Relaxed point defects in MgHgSi2P4 (I-4)

Each is one defect in a periodic cell, named by the atoms that it adds and removes. Nearby atoms may have rearranged, and its site needn't be the most stable one. Unless it was free, the lattice is the bulk crystal's, which may come from another functional.

One interstitial Au atom (AuHg6Mg6P24Si12, charge +3), relaxed in r2SCAN:
49
Lattice="2.8372 -8.5116 -5.2141 2.8372 8.5116 -5.2141 8.5116 -2.8372 5.2141" pbc="T T T"
Hg 5.704 -2.829 -7.815
Si 8.483 -0.041 -7.779
Hg 5.7 2.815 -7.752
P 4.291 4.565 -6.55
P 7.063 -4.524 -6.493
P 4.28 -1.21 -6.464
P 9.94 -1.21 -6.489
P 7.14 1.169 -6.464
P 3.71 -6.409 -6.275
Mg 2.973 2.772 -5.437
Si 5.578 -5.545 -5.17
Mg 8.491 -2.887 -5.186
Si 5.703 -0.003 -5.209
Mg 2.89 -2.744 -5.098
Si 11.385 -0.164 -5.124
Mg 8.473 2.814 -5.119
P 6.686 -7.204 -4.057
P 10.296 1.446 -4.03
P 4.502 1.462 -3.961
P 10.271 -4.33 -3.947
P 6.86 -1.432 -3.925
P 6.795 4.254 -3.934
P 4.495 7.114 -3.932
P 4.492 -4.167 -3.805
P 12.559 -1.535 -3.837
Hg 3.008 -0.205 -2.844
Hg 8.555 0.05 -2.741
Au 10.408 -6.318 -2.598
Hg 7.77 -5.539 -2.64
Si 11.383 -2.904 -2.553
Si 5.654 2.853 -2.607
Si 5.66 -2.733 -2.548
P 9.949 -1.665 -1.379
P 7.128 1.689 -1.381
P 9.989 4.065 -1.438
P 4.288 -1.593 -1.211
P 6.938 -3.881 -1.128
P 10.518 -7.834 -0.803
Si 8.601 2.876 -0.193
Si 8.546 -2.763 -0.055
Mg 5.717 0.12 -0.065
Si 2.833 -2.806 0.003
Mg 11.32 5.589 -0.001
P 9.894 1.449 1.027
P 7.296 -1.386 1.176
P 9.656 -4.202 1.253
Si 8.674 -0.016 2.163
Si 8.564 -5.663 2.557
Hg 5.629 -2.819 2.556

One interstitial Au atom (AuHg6Mg6P24Si12, charge +1), loosely relaxed in r2SCAN:
49
Lattice="2.8372 -8.5116 -5.2141 2.8372 8.5116 -5.2141 8.5116 -2.8372 5.2141" pbc="T T T"
Hg 5.668 -2.931 -7.808
Si 8.455 -0.104 -7.833
P 7.18 -4.531 -6.472
P 4.305 -1.194 -6.484
P 9.986 -1.181 -6.547
P 7.147 1.134 -6.511
P 4.291 4.467 -6.508
Mg 8.518 -2.755 -5.311
Si 5.684 -5.644 -5.242
Mg 2.897 -2.789 -5.183
Si 11.433 -0.065 -5.175
Si 5.715 0.003 -5.208
Mg 8.56 2.741 -5.218
Mg 2.885 2.839 -5.2
Si 5.704 5.634 -5.213
P 6.628 -7.34 -4.15
P 10.461 -4.004 -4.17
P 10.261 1.404 -3.952
P 6.891 4.182 -3.959
P 4.556 -4.217 -3.933
P 6.88 -1.427 -3.92
P 12.65 -1.429 -3.892
P 4.547 1.429 -3.932
P 4.476 6.976 -3.903
Hg 8.618 -4.549 -2.79
Au 8.409 -7.185 -2.713
Hg 2.878 -0.014 -2.651
Hg 2.93 -5.645 -2.607
Si 5.653 -2.776 -2.601
Si 11.494 -2.782 -2.562
Hg 8.574 0.002 -2.634
Si 5.726 2.814 -2.605
Hg 8.549 5.594 -2.638
P 4.261 -1.656 -1.279
P 10.005 -1.66 -1.28
P 1.48 1.617 -1.292
P 7.124 1.641 -1.286
P 10.024 3.965 -1.297
P 10.121 -7.433 -1.172
P 6.983 -3.899 -1.171
Si 8.563 -2.791 0.045
Mg 0.072 -0.045 0.008
Mg 5.741 -0.045 -0.046
Si 8.596 2.776 -0.035
P 9.707 -4.282 1.27
P 7.374 -1.406 1.311
P 9.695 1.352 1.301
Si 8.58 -5.706 2.602
Si 8.589 -0.072 2.64

One interstitial Au atom (AuHg6Mg6P24Si12, charge -1), relaxed in r2SCAN:
49
Lattice="2.8372 -8.5116 -5.2141 2.8372 8.5116 -5.2141 8.5116 -2.8372 5.2141" pbc="T T T"
Hg 5.76 -2.757 -7.834
P 7.127 -4.457 -6.485
P 4.295 -1.119 -6.515
P 7.074 1.285 -6.5
P 4.26 4.538 -6.531
P 9.8 -0.936 -6.439
Si 5.653 -5.598 -5.246
Mg 2.869 -2.76 -5.249
Mg 8.563 -2.839 -5.174
Si 5.68 0.066 -5.21
Mg 2.876 2.871 -5.227
P 6.722 4.086 -4.154
P 6.814 -7.014 -3.955
P 6.86 -1.4 -3.959
P 12.519 -1.407 -3.981
P 4.55 7.181 -3.965
P 4.498 -4.176 -3.949
P 10.225 -4.245 -3.86
P 4.449 1.408 -3.912
P 10.201 1.487 -3.903
Si 5.603 -8.36 -2.628
Hg 8.524 -5.655 -2.591
Hg 2.813 -5.628 -2.637
Si 5.676 -2.785 -2.626
Si 11.392 -2.811 -2.611
Hg 2.795 -0.001 -2.603
Hg 8.51 0.026 -2.604
Si 5.638 2.836 -2.634
Hg 7.574 4.829 -1.811
P 10.012 -7.293 -1.297
P 7.082 -3.951 -1.311
P 4.284 -1.638 -1.303
P 10.001 -1.647 -1.312
P 1.401 1.693 -1.275
P 7.077 1.698 -1.291
P 10.02 4.015 -1.3
Si 8.58 -2.842 -0.053
Si 8.547 -8.407 0.019
Mg 5.747 -5.642 -0.026
Si 2.852 -2.812 -0.031
Mg 5.626 0.075 -0.031
Si 8.571 2.867 0
P 7.594 -1.166 1.04
P 9.685 -4.273 1.266
P 9.794 1.477 1.301
Au 5.735 -1.396 2.339
Si 8.54 -5.649 2.628
Si 8.628 0.087 2.593
Mg 8.51 -2.816 5.185

One interstitial Au atom (AuHg6Mg6P24Si12, atomic moments summing to 0.3 μB), relaxed in r2SCAN:
49
Lattice="2.8372 -8.5116 -5.2141 2.8372 8.5116 -5.2141 8.5116 -2.8372 5.2141" pbc="T T T"
Hg 5.65 -2.939 -7.793
Si 8.459 -0.098 -7.834
P 7.171 -4.526 -6.477
P 4.296 -1.182 -6.5
P 9.97 -1.182 -6.533
P 7.149 1.136 -6.513
P 4.295 4.472 -6.506
Mg 8.515 -2.768 -5.279
Si 5.671 -5.631 -5.235
Mg 2.882 -2.792 -5.216
Si 11.433 -0.066 -5.177
Si 5.706 0.007 -5.209
Mg 8.566 2.75 -5.222
Mg 2.892 2.827 -5.214
Si 5.706 5.638 -5.206
P 6.622 -7.348 -4.173
P 10.47 -3.997 -4.187
P 6.892 4.183 -3.955
P 4.539 -4.198 -3.942
P 6.867 -1.425 -3.922
P 12.664 -1.413 -3.891
P 4.543 1.43 -3.929
P 10.263 1.404 -3.949
P 4.47 6.978 -3.899
Au 8.423 -7.209 -2.769
Hg 8.694 -4.575 -2.711
Hg 2.944 -5.633 -2.582
Si 5.646 -2.775 -2.599
Si 11.49 -2.767 -2.578
Hg 2.873 -0.003 -2.617
Hg 8.577 -0.003 -2.618
Si 5.723 2.819 -2.599
Hg 8.535 5.604 -2.597
P 4.262 -1.653 -1.278
P 10.005 -1.669 -1.287
P 1.468 1.631 -1.291
P 7.123 1.642 -1.301
P 10.022 3.954 -1.307
P 10.108 -7.441 -1.199
P 6.986 -3.89 -1.177
Mg 0.066 -0.047 0.004
Mg 5.747 -0.044 -0.042
Si 8.597 2.765 -0.032
Si 8.57 -2.796 0.056
P 9.724 -4.289 1.269
P 7.365 -1.409 1.302
P 9.707 1.331 1.281
Si 8.593 -5.708 2.6
Si 8.585 -0.078 2.625

One interstitial Au atom (AuHg6Mg6P24Si12, charge +2, atomic moments summing to 0.5 μB), loosely relaxed in r2SCAN:
49
Lattice="2.8372 -8.5116 -5.2141 2.8372 8.5116 -5.2141 8.5116 -2.8372 5.2141" pbc="T T T"
Hg 5.691 -2.874 -7.834
Si 8.46 -0.079 -7.822
P 7.131 -4.517 -6.491
P 4.301 -1.174 -6.493
P 9.9 -1.22 -6.515
P 7.144 1.177 -6.513
P 4.26 4.518 -6.544
Si 5.672 -5.686 -5.275
Mg 2.902 2.831 -5.282
Mg 2.924 -2.784 -5.16
Mg 8.481 -2.85 -5.186
Si 11.297 -0.086 -5.181
Si 5.716 0.018 -5.228
Mg 8.443 2.833 -5.141
P 6.77 -7.278 -4.049
P 10.305 -4.179 -4.001
P 4.543 1.465 -3.959
P 10.207 1.462 -3.987
P 4.458 7.085 -3.96
P 4.543 -4.255 -3.927
P 6.859 -1.411 -3.918
P 12.554 -1.435 -3.91
P 6.806 4.274 -3.942
Hg 2.906 -0.034 -2.71
Hg 2.873 -5.657 -2.602
Si 5.639 -2.773 -2.618
Si 11.434 -2.821 -2.582
Hg 8.538 0.03 -2.634
Si 5.69 2.861 -2.617
Au 10.251 -6.014 -2.534
Hg 7.585 -5.615 -2.514
P 1.444 1.645 -1.373
P 10.017 4.05 -1.378
P 9.984 -1.652 -1.33
P 4.253 -1.624 -1.298
P 7.124 1.713 -1.32
P 6.909 -3.829 -1.101
P 10.297 -7.717 -0.952
Mg 5.768 -0.002 -0.085
Si 8.611 2.889 -0.112
Si 2.82 -2.815 -0.032
Si 8.58 -2.79 -0.018
P 9.704 -4.259 1.242
P 7.354 -1.416 1.246
P 9.743 1.404 1.193
Si 8.591 -0.06 2.484
Si 8.557 -5.666 2.559
Hg 5.663 -2.839 2.562
Mg 8.522 -2.818 5.184
